Relaxed structures from a DFT study of interstitial Co at the Frank partial of interstitial type in Si (Fd-3m)

They can include metastable forms and reference structures, such as a clean host or a free molecule. Learned potentials proposed many of the starting structures, and made any amorphous part.

The defect in the dipole's cell (CoSi624, charge -1), relaxed in r2SCAN:
625
Lattice="20.0514 -20.3168 -0.0005 20.2121 20.3168 -0.0013 0 0 15.3992" pbc="T T T"
Si 25.355 -12.412 0.017
Si 18.653 -9.763 0.016
Si 14.126 -9.151 0.001
Si 20.901 -9.02 0.035
Si 14.143 -6.761 0.04
Si 18.806 9.019 0.036
Si 21.053 9.774 0.012
Si 14.333 12.393 0.025
Si 25.373 -10.073 0.052
Si 27.658 -9.553 0.094
Si 27.658 -7.177 0.103
Si 20.928 -6.67 0.073
Si 29.933 -6.639 0.094
Si 23.206 -5.991 0.091
Si 16.38 -5.895 0.064
Si 29.952 -4.272 0.117
Si 23.253 -3.616 0.127
Si 16.396 -3.515 0.114
Si 11.806 -2.804 0.118
Si 18.676 -2.739 0.123
Si 21.07 2.748 0.122
Si 27.929 2.804 0.099
Si 23.355 3.529 0.111
Si 16.469 3.599 0.134
Si 23.349 5.919 0.055
Si 16.509 5.974 0.095
Si 9.784 6.545 0.128
Si 18.788 6.667 0.072
Si 12.051 7.122 0.114
Si 12.048 9.5 0.095
Si 14.328 10.048 0.056
Si 25.537 -2.924 0.152
Si 25.517 -0.503 0.243
Si 18.735 -0.367 0.188
Si 21.018 0.372 0.188
Si 14.18 2.886 0.163
Si 9.761 4.152 0.174
Si 14.185 0.469 0.276
Si 11.92 -0.294 0.426
Si 27.767 0.207 0.427
Si 8.285 -1.331 1.472
Si 5.997 -1.132 1.599
Si 5.937 1.128 1.655
Si 33.474 1.135 1.697
Si 31.141 1.315 1.657
Si 3.824 1.952 1.744
Si 22.058 18.354 1.739
Si 19.701 -19.148 1.763
Si 17.548 -16 1.843
Si 6.38 -4.751 1.841
Si 8.502 -3.623 1.84
Si 35.705 -1.918 1.792
Si 33.556 -1.125 1.82
Si 37.759 1.973 1.754
Si 31.194 3.683 1.816
Si 33.311 4.808 1.837
Si 22.116 16.014 1.838
Si 19.906 19.158 1.765
Si 24.112 -16.068 1.872
Si 19.743 -15.212 1.859
Si 26.442 -13.265 1.942
Si 13.096 -13.18 1.861
Si 19.748 -12.881 1.899
Si 15.276 -12.217 1.885
Si 21.983 -12.16 1.918
Si 15.285 -9.859 1.922
Si 10.821 -9.536 1.884
Si 17.512 -9.013 1.943
Si 10.86 -7.165 1.881
Si 33.312 -4.729 1.909
Si 35.6 -4.234 1.878
Si 26.748 3.743 1.929
Si 6.359 4.729 1.899
Si 26.721 6.148 1.914
Si 28.863 7.284 1.863
Si 22.204 9.038 1.939
Si 28.89 9.649 1.87
Si 24.428 9.908 1.914
Si 17.702 12.156 1.921
Si 24.43 12.264 1.883
Si 19.935 12.888 1.897
Si 26.613 13.242 1.862
Si 13.247 13.258 1.946
Si 19.922 15.22 1.859
Si 28.745 -10.465 2.024
Si 22.008 -9.827 1.958
Si 24.284 -9.211 1.979
Si 31.006 -7.535 2.028
Si 24.307 -6.853 2.011
Si 17.531 -6.652 1.984
Si 26.588 -6.251 2.033
Si 12.988 -6.014 1.968
Si 19.794 -5.885 2.002
Si 12.976 -3.583 2.033
Si 19.831 -3.519 2.042
Si 28.943 -3.311 2.046
Si 15.241 -2.732 2.046
Si 24.528 2.752 2.048
Si 19.908 3.528 2.039
Si 19.933 5.893 1.999
Si 13.119 6.193 2.042
Si 22.195 6.674 1.976
Si 15.399 6.819 2.016
Si 8.697 7.476 2.037
Si 15.416 9.183 1.983
Si 17.69 9.819 1.958
Si 10.963 10.411 2.023
Si 26.639 -3.855 2.055
Si 22.123 -2.799 2.059
Si 22.171 -0.415 2.121
Si 17.59 0.42 2.118
Si 17.616 2.796 2.061
Si 10.798 3.148 2.134
Si 13.081 3.789 2.078
Si 29.018 -0.937 2.246
Si 15.319 -0.34 2.174
Si 24.455 0.333 2.165
Si 10.877 0.714 2.428
Si 8.818 -0.065 3.335
Co 30.614 0.111 3.379
Si 5.014 -1.917 3.546
Si 7.14 1.595 3.575
Si 34.576 1.939 3.572
Si 20.727 -18.347 3.688
Si 32.227 -1.503 3.702
Si 2.855 -1.157 3.653
Si 36.792 -1.146 3.682
Si 2.816 1.155 3.668
Si 36.74 1.169 3.666
Si 18.885 18.358 3.69
Si 20.821 -16.007 3.779
Si 23.039 -15.273 3.8
Si 16.455 -15.229 3.771
Si 23.074 -12.962 3.841
Si 16.429 -12.906 3.81
Si 18.641 -12.106 3.827
Si 11.996 -10.135 3.815
Si 7.575 -7.676 3.794
Si 9.713 -6.52 3.801
Si 5.173 -4.205 3.756
Si 9.728 -4.133 3.788
Si 32.257 -3.838 3.83
Si 7.445 3.876 3.821
Si 34.499 4.236 3.758
Si 30.156 4.517 3.772
Si 30.085 6.815 3.796
Si 32.21 7.852 3.794
Si 25.589 9.207 3.844
Si 27.749 10.279 3.811
Si 21.049 12.117 3.825
Si 23.26 12.932 3.805
Si 16.609 12.963 3.843
Si 16.625 15.28 3.803
Si 23.217 15.253 3.767
Si 18.841 16.015 3.779
Si 25.355 -12.412 3.868
Si 25.373 -10.072 3.904
Si 18.649 -9.766 3.867
Si 27.658 -9.552 3.947
Si 14.153 -9.115 3.853
Si 20.896 -9.029 3.886
Si 14.156 -6.736 3.891
Si 20.921 -6.682 3.924
Si 23.197 -6.015 3.941
Si 16.39 -5.882 3.915
Si 29.119 1.495 3.858
Si 23.348 3.537 3.948
Si 28.035 3.502 3.885
Si 23.351 5.921 3.903
Si 16.508 5.975 3.944
Si 18.788 6.668 3.921
Si 25.579 6.817 3.875
Si 18.806 9.02 3.885
Si 12.047 9.5 3.946
Si 21.053 9.775 3.862
Si 14.327 10.049 3.905
Si 14.333 12.393 3.87
Si 27.657 -7.176 3.959
Si 29.925 -6.613 3.969
Si 29.963 -4.239 3.997
Si 23.242 -3.65 3.976
Si 16.402 -3.507 3.964
Si 25.526 -2.986 3.993
Si 11.806 -2.805 3.969
Si 18.682 -2.734 3.972
Si 18.738 -0.364 4.034
Si 21.019 0.375 4.029
Si 21.067 2.749 3.965
Si 14.179 2.888 4.013
Si 16.468 3.599 3.983
Si 9.76 4.152 4.024
Si 9.783 6.546 3.978
Si 12.05 7.123 3.964
Si 25.567 -0.593 4.092
Si 14.184 0.47 4.126
Si 27.93 -0.409 4.305
Si 11.919 -0.294 4.277
Si 31.296 1.347 5.25
Si 8.284 -1.331 5.323
Si 5.995 -1.131 5.449
Si 33.657 -1.133 5.505
Si 5.935 1.128 5.504
Si 33.607 1.143 5.478
Si 19.71 -19.147 5.609
Si 35.783 -1.931 5.608
Si 3.822 1.952 5.593
Si 37.771 1.977 5.591
Si 22.057 18.355 5.587
Si 19.906 19.159 5.608
Si 24.112 -16.068 5.722
Si 17.55 -15.997 5.691
Si 19.745 -15.21 5.708
Si 13.101 -13.175 5.722
Si 19.751 -12.879 5.749
Si 15.28 -12.214 5.743
Si 10.822 -9.537 5.744
Si 10.861 -7.166 5.74
Si 6.38 -4.75 5.691
Si 33.319 -4.741 5.744
Si 35.608 -4.24 5.728
Si 8.501 -3.623 5.691
Si 31.223 3.681 5.68
Si 6.359 4.729 5.749
Si 33.325 4.815 5.699
Si 28.862 7.281 5.742
Si 28.891 9.647 5.748
Si 24.43 12.263 5.734
Si 19.935 12.887 5.746
Si 26.613 13.243 5.714
Si 19.924 15.22 5.706
Si 22.117 16.014 5.687
Si 26.443 -13.265 5.793
Si 21.986 -12.158 5.769
Si 15.287 -9.857 5.777
Si 22.01 -9.824 5.809
Si 24.286 -9.208 5.832
Si 17.514 -9.011 5.797
Si 17.532 -6.65 5.836
Si 12.989 -6.015 5.821
Si 19.933 5.893 5.848
Si 26.733 6.117 5.824
Si 22.196 6.673 5.826
Si 22.204 9.037 5.789
Si 15.416 9.183 5.832
Si 17.69 9.818 5.807
Si 24.428 9.907 5.768
Si 17.702 12.155 5.768
Si 13.254 13.25 5.797
Si 28.746 -10.464 5.876
Si 31.011 -7.535 5.882
Si 24.31 -6.849 5.866
Si 26.592 -6.248 5.89
Si 19.795 -5.883 5.853
Si 26.636 -3.849 5.925
Si 12.976 -3.583 5.885
Si 19.834 -3.518 5.892
Si 22.127 -2.798 5.902
Si 15.241 -2.732 5.896
Si 22.182 -0.414 5.947
Si 24.531 2.748 5.855
Si 17.617 2.796 5.909
Si 19.909 3.528 5.886
Si 26.772 3.692 5.883
Si 13.08 3.789 5.928
Si 13.119 6.193 5.892
Si 15.398 6.819 5.866
Si 8.697 7.477 5.888
Si 10.965 10.411 5.876
Si 28.947 -3.337 6.023
Si 15.32 -0.34 6.022
Si 24.471 0.336 5.979
Si 17.59 0.42 5.965
Si 10.797 3.148 5.983
Si 10.874 0.714 6.279
Si 28.882 -0.982 6.402
Si 8.814 -0.064 7.186
Si 30.875 0.077 7.173
Si 5.011 -1.916 7.396
Si 7.134 1.595 7.426
Si 34.608 1.946 7.412
Si 20.729 -18.347 7.538
Si 32.542 -1.581 7.48
Si 2.853 -1.155 7.503
Si 36.804 -1.142 7.527
Si 2.818 1.156 7.518
Si 36.766 1.172 7.508
Si 18.894 18.359 7.541
Si 20.821 -16.006 7.629
Si 23.04 -15.273 7.65
Si 16.471 -15.224 7.626
Si 5.172 -4.204 7.606
Si 9.727 -4.131 7.641
Si 29.995 4.196 7.618
Si 34.517 4.242 7.612
Si 30.005 6.587 7.647
Si 32.137 7.745 7.647
Si 23.216 15.253 7.617
Si 18.847 16.015 7.629
Si 23.076 -12.961 7.691
Si 16.439 -12.901 7.663
Si 25.357 -12.41 7.719
Si 18.649 -12.099 7.679
Si 11.966 -10.209 7.668
Si 18.657 -9.759 7.718
Si 14.127 -9.151 7.704
Si 20.905 -9.016 7.737
Si 7.572 -7.668 7.65
Si 14.144 -6.761 7.742
Si 9.711 -6.516 7.655
Si 32.254 -3.879 7.675
Si 7.444 3.875 7.671
Si 25.572 6.832 7.741
Si 18.806 9.02 7.734
Si 25.584 9.218 7.704
Si 21.053 9.774 7.712
Si 27.743 10.291 7.671
Si 21.049 12.116 7.674
Si 14.337 12.389 7.721
Si 23.259 12.932 7.656
Si 16.613 12.958 7.692
Si 16.633 15.274 7.65
Si 25.375 -10.07 7.755
Si 27.661 -9.549 7.799
Si 27.665 -7.172 7.815
Si 20.932 -6.665 7.775
Si 29.943 -6.643 7.845
Si 23.211 -5.985 7.792
Si 16.38 -5.894 7.765
Si 23.26 -3.608 7.828
Si 16.397 -3.515 7.813
Si 25.549 -2.91 7.849
Si 11.805 -2.804 7.82
Si 18.678 -2.739 7.82
Si 21.073 2.747 7.807
Si 27.947 2.814 7.775
Si 23.361 3.526 7.784
Si 16.468 3.599 7.831
Si 23.352 5.915 7.75
Si 16.509 5.975 7.793
Si 9.783 6.545 7.828
Si 18.788 6.667 7.77
Si 12.05 7.122 7.815
Si 12.048 9.499 7.798
Si 14.329 10.045 7.757
Si 29.967 -4.275 7.91
Si 18.74 -0.367 7.877
Si 21.024 0.372 7.866
Si 14.18 2.886 7.861
Si 9.76 4.151 7.874
Si 25.547 -0.483 7.956
Si 14.184 0.469 7.974
Si 11.919 -0.295 8.126
Si 27.813 0.248 8.103
Si 8.278 -1.329 9.174
Si 31.371 1.344 9.175
Si 5.989 -1.13 9.301
Si 33.66 1.156 9.333
Si 33.723 -1.108 9.414
Si 5.929 1.129 9.358
Si 3.813 1.951 9.449
Si 37.777 1.979 9.446
Si 22.056 18.358 9.439
Si 19.713 -19.146 9.461
Si 17.557 -15.995 9.545
Si 6.376 -4.745 9.544
Si 8.499 -3.62 9.542
Si 35.829 -1.944 9.467
Si 31.195 3.651 9.526
Si 33.309 4.792 9.541
Si 22.116 16.018 9.535
Si 19.905 19.16 9.465
Si 24.111 -16.069 9.572
Si 19.752 -15.208 9.561
Si 26.443 -13.266 9.643
Si 13.087 -13.198 9.568
Si 19.756 -12.876 9.6
Si 15.27 -12.225 9.59
Si 21.991 -12.152 9.62
Si 15.28 -9.868 9.625
Si 10.816 -9.556 9.59
Si 17.509 -9.017 9.646
Si 10.861 -7.178 9.587
Si 33.331 -4.739 9.6
Si 35.622 -4.248 9.578
Si 6.358 4.728 9.599
Si 26.738 6.051 9.649
Si 28.85 7.234 9.578
Si 22.202 9.034 9.639
Si 28.892 9.614 9.586
Si 24.423 9.911 9.624
Si 17.704 12.154 9.619
Si 24.426 12.267 9.588
Si 19.936 12.887 9.596
Si 13.258 13.248 9.648
Si 26.607 13.249 9.567
Si 19.925 15.22 9.557
Si 28.748 -10.465 9.727
Si 22.016 -9.818 9.659
Si 24.291 -9.196 9.681
Si 24.317 -6.833 9.714
Si 17.528 -6.655 9.685
Si 26.598 -6.223 9.737
Si 12.985 -6.022 9.67
Si 19.791 -5.885 9.702
Si 12.975 -3.588 9.733
Si 19.827 -3.521 9.741
Si 15.239 -2.735 9.745
Si 24.498 2.742 9.725
Si 19.911 3.525 9.732
Si 26.759 3.599 9.694
Si 19.933 5.891 9.697
Si 13.121 6.189 9.741
Si 22.195 6.668 9.674
Si 15.4 6.817 9.716
Si 8.698 7.476 9.739
Si 15.418 9.181 9.683
Si 17.691 9.817 9.657
Si 10.969 10.401 9.735
Si 31.018 -7.548 9.752
Si 26.635 -3.814 9.77
Si 28.915 -3.188 9.823
Si 22.116 -2.795 9.755
Si 22.145 -0.417 9.807
Si 24.411 0.342 9.848
Si 17.591 0.418 9.81
Si 17.619 2.795 9.756
Si 10.799 3.147 9.833
Si 13.082 3.786 9.777
Si 15.32 -0.342 9.869
Si 28.824 -0.74 10.114
Si 10.877 0.713 10.128
Si 8.817 -0.062 11.034
Si 30.851 0.08 11.044
Si 5.004 -1.911 11.25
Si 32.521 -1.581 11.334
Si 7.137 1.595 11.274
Si 34.623 1.944 11.287
Si 20.712 -18.347 11.401
Si 2.843 -1.155 11.361
Si 36.81 -1.141 11.398
Si 2.804 1.156 11.376
Si 36.777 1.173 11.368
Si 18.898 18.358 11.402
Si 20.823 -16.006 11.482
Si 23.042 -15.272 11.5
Si 16.463 -15.226 11.473
Si 23.078 -12.959 11.541
Si 16.434 -12.904 11.51
Si 18.646 -12.101 11.527
Si 11.962 -10.219 11.515
Si 9.71 -6.523 11.5
Si 5.168 -4.197 11.457
Si 9.727 -4.135 11.487
Si 32.25 -3.877 11.522
Si 7.444 3.875 11.52
Si 29.974 4.179 11.471
Si 34.506 4.238 11.461
Si 29.995 6.573 11.492
Si 32.129 7.734 11.493
Si 25.588 9.19 11.542
Si 27.743 10.272 11.508
Si 21.047 12.117 11.525
Si 27.784 12.636 11.49
Si 23.252 12.942 11.504
Si 16.616 12.956 11.545
Si 16.637 15.272 11.506
Si 23.211 15.261 11.468
Si 18.85 16.014 11.481
Si 25.359 -12.406 11.568
Si 25.378 -10.064 11.603
Si 18.655 -9.76 11.567
Si 27.664 -9.542 11.646
Si 14.124 -9.157 11.552
Si 20.904 -9.016 11.586
Si 14.142 -6.766 11.59
Si 20.931 -6.665 11.623
Si 23.211 -5.982 11.641
Si 16.378 -5.897 11.614
Si 27.911 2.82 11.644
Si 23.34 3.526 11.648
Si 23.347 5.91 11.603
Si 16.509 5.973 11.644
Si 18.788 6.666 11.62
Si 25.581 6.79 11.574
Si 18.804 9.019 11.585
Si 12.054 9.485 11.648
Si 21.05 9.773 11.561
Si 14.331 10.046 11.607
Si 14.341 12.391 11.574
Si 27.662 -7.16 11.659
Si 29.928 -6.586 11.671
Si 29.942 -4.187 11.716
Si 23.256 -3.605 11.678
Si 16.394 -3.518 11.663
Si 25.542 -2.901 11.701
Si 11.805 -2.807 11.668
Si 18.673 -2.741 11.67
Si 18.725 -0.369 11.731
Si 21.001 0.372 11.725
Si 21.06 2.746 11.664
Si 14.182 2.886 11.712
Si 16.472 3.597 11.682
Si 9.76 4.15 11.723
Si 9.784 6.543 11.678
Si 12.053 7.112 11.664
Si 25.528 -0.475 11.804
Si 14.188 0.468 11.824
Si 11.921 -0.296 11.975
Si 27.785 0.285 11.954
Si 8.283 -1.33 13.019
Si 31.35 1.361 13.037
Si 5.995 -1.13 13.149
Si 5.934 1.129 13.206
Si 33.636 1.16 13.193
Si 19.688 -19.146 13.328
Si 35.793 -1.936 13.324
Si 33.678 -1.104 13.291
Si 3.82 1.952 13.295
Si 37.744 1.974 13.327
Si 22.046 18.358 13.3
Si 19.891 19.159 13.333
Si 24.112 -16.069 13.422
Si 17.55 -15.999 13.394
Si 19.746 -15.21 13.409
Si 13.087 -13.196 13.415
Si 19.753 -12.879 13.448
Si 15.269 -12.224 13.437
Si 10.815 -9.555 13.436
Si 10.86 -7.178 13.433
Si 6.377 -4.746 13.387
Si 35.616 -4.244 13.426
Si 8.5 -3.621 13.387
Si 31.19 3.666 13.376
Si 6.359 4.729 13.448
Si 33.308 4.795 13.394
Si 28.847 7.238 13.423
Si 28.891 9.616 13.428
Si 24.425 12.271 13.425
Si 19.935 12.888 13.449
Si 26.609 13.248 13.407
Si 19.923 15.221 13.412
Si 22.115 16.017 13.391
Si 26.443 -13.266 13.491
Si 21.988 -12.154 13.468
Si 15.28 -9.868 13.473
Si 22.014 -9.82 13.507
Si 24.29 -9.198 13.529
Si 17.508 -9.017 13.494
Si 17.528 -6.656 13.534
Si 12.985 -6.022 13.518
Si 33.325 -4.734 13.454
Si 19.932 5.891 13.548
Si 26.735 6.055 13.505
Si 22.193 6.669 13.525
Si 22.201 9.035 13.488
Si 15.418 9.181 13.534
Si 17.691 9.817 13.509
Si 24.42 9.917 13.452
Si 17.703 12.155 13.475
Si 13.255 13.252 13.496
Si 28.747 -10.465 13.573
Si 31.014 -7.545 13.566
Si 24.314 -6.835 13.562
Si 26.595 -6.225 13.585
Si 19.79 -5.886 13.551
Si 26.635 -3.817 13.614
Si 12.975 -3.588 13.583
Si 19.825 -3.522 13.591
Si 22.113 -2.797 13.607
Si 15.239 -2.735 13.596
Si 24.493 2.74 13.583
Si 17.618 2.794 13.611
Si 19.91 3.525 13.591
Si 26.752 3.602 13.568
Si 13.082 3.785 13.628
Si 13.121 6.188 13.594
Si 15.4 6.818 13.566
Si 8.698 7.476 13.586
Si 10.967 10.403 13.565
Si 28.913 -3.18 13.669
Si 22.137 -0.418 13.658
Si 15.319 -0.342 13.723
Si 24.399 0.339 13.703
Si 17.59 0.418 13.669
Si 10.799 3.147 13.683
Si 28.813 -0.729 13.947
Si 10.877 0.713 13.976
Si 8.818 -0.065 14.883
Si 30.803 0.138 14.927
Si 5.015 -1.917 15.096
Si 7.14 1.595 15.124
Si 20.725 -18.347 15.245
Si 32.457 -1.557 15.213
Si 2.857 -1.156 15.206
Si 2.816 1.155 15.221
Si 36.702 1.171 15.241
Si 34.524 1.925 15.195
Si 20.82 -16.007 15.33
Si 23.039 -15.274 15.349
Si 16.458 -15.232 15.321
Si 7.572 -7.667 15.335
Si 9.711 -6.515 15.345
Si 5.173 -4.205 15.306
Si 9.727 -4.13 15.335
Si 36.756 -1.144 15.27
Si 29.976 4.2 15.32
Si 34.501 4.229 15.313
Si 30.001 6.591 15.335
Si 32.135 7.746 15.339
Si 27.743 10.292 15.346
Si 23.217 15.252 15.317
Si 18.84 16.017 15.332
Si 18.858 18.362 15.262
Si 23.075 -12.962 15.39
Si 16.432 -12.908 15.357
Si 18.644 -12.104 15.375
Si 11.964 -10.209 15.362
Si 32.242 -3.87 15.37
Si 7.445 3.876 15.37
Si 25.562 6.85 15.396
Si 25.579 9.23 15.376
Si 21.05 12.116 15.375
Si 23.26 12.931 15.353
Si 16.608 12.962 15.396
Si 16.627 15.279 15.36
